FrCs3H4O4 (P1)

FrCs3H4O4 was derived from FrHO (Cmc21; itself a constructed crystal) by replacing 75% of the Fr by Cs in an ordered pattern.

Our DFT code relaxed the cell in HSE06, with our DFT code's soft PAW datasets, plane waves to 480 eV, Gaussian smearing of 0.02 eV, and energies, forces and stresses corrected to twice the k-points along each axis by r2SCAN's change. A copy was also relaxed with r2SCAN (our DFT code), the machine-learned potential PET-MAD-S 1.6 and PBEsol (our DFT code).

Computing times, on virtual CPUs of a shared Intel Xeon server
Method | k-points | One run
HSE06 (our DFT code) | 3×3×3 | 4.5 min on 1 CPU
PBEsol (our DFT code) | 5×5×5 | 2.3 min on 2 CPUs
r2SCAN (our DFT code) | 5×5×5 | 3.4 min on 2 CPUs
HSE12s (VASP) | 3×3×3 | not given
HSE06+BSE (VASP) | 4×4×4 | not given
PET-MAD-S 1.6 | n/a | 1 s on 1 CPU
One run is the wall time to compute the 12-atom cell from scratch, at fixed geometry with those k-points, plus any analysis of its bands, orbitals and charges, which differs between methods. Semilocal runs correct the energies, forces and stresses of HSE06 (our DFT code) for a coarse k-mesh, and a single run's time leaves them out. The time of a method with +BSE in its name includes its semilocal bands and screening, but not the run whose gap it borrows.

The HSE06 k-mesh is coarse, which can put its gap about 0.05 eV off.

The crystal is triclinic (P1). Its primitive cell in extended XYZ format, in Å:
12
Lattice="2.2174 -5.8988 -0.0002 4.4262 -0.0032 4.5434 -4.4276 0.0029 4.5448" pbc="T T T"
H -2.218 -0.528 6.321
H 2.219 -0.449 6.277
H 4.432 -5.424 4.017
H -0.001 -5.403 4.025
O 2.206 -1.277 2.385
O 2.236 -1.158 6.931
O -0.011 -4.696 4.68
O 4.424 -4.688 4.639
Cs 2.214 -4.273 2.198
Cs -0.01 -1.637 4.465
Cs 4.44 -1.637 4.463
Fr 2.217 -4.232 6.739

Property | HSE06 | r2SCAN | PET-MAD-S 1.6 | PBEsol
Band gap (eV) | 4.94 | 4.26 | n/a | 3.65
Formation energy (eV/atom) | −1.277 | −1.391 | n/a | −1.343
Volume per atom (Å³) | 19.77 | 18.93 | 18.85 | 17.82
Bulk modulus (GPa) | 12 | 21 | 21 | 24
Harmonic-mean electron mass (m_e) | n/a | 0.351 | n/a | n/a
Shear modulus (GPa) | 6 | 11 | 12 | 11
Debye temperature from elasticity (K) | 136 | 181 | 194 | 185

In HSE06 the gap is direct in this ordered cell. Excitons were added by the Bethe-Salpeter equation (HSE06+BSE, in VASP), on PBEsol bands moved rigidly to the gap of HSE06. The equation's k-mesh and limited bands can put its refractive index 5% off, or 10% near the absorption edge. HSE06's gap is often 1 to 3 eV too narrow in a wide-gap crystal, and about 1 eV in a thin film, which puts the excitons too low by as much, and an index up to 15% too high. In HSE06+BSE, the mean refractive index at 589 nm is 1.81.

At 0 K, PBEsol finds no imaginary vibration at the zone centre.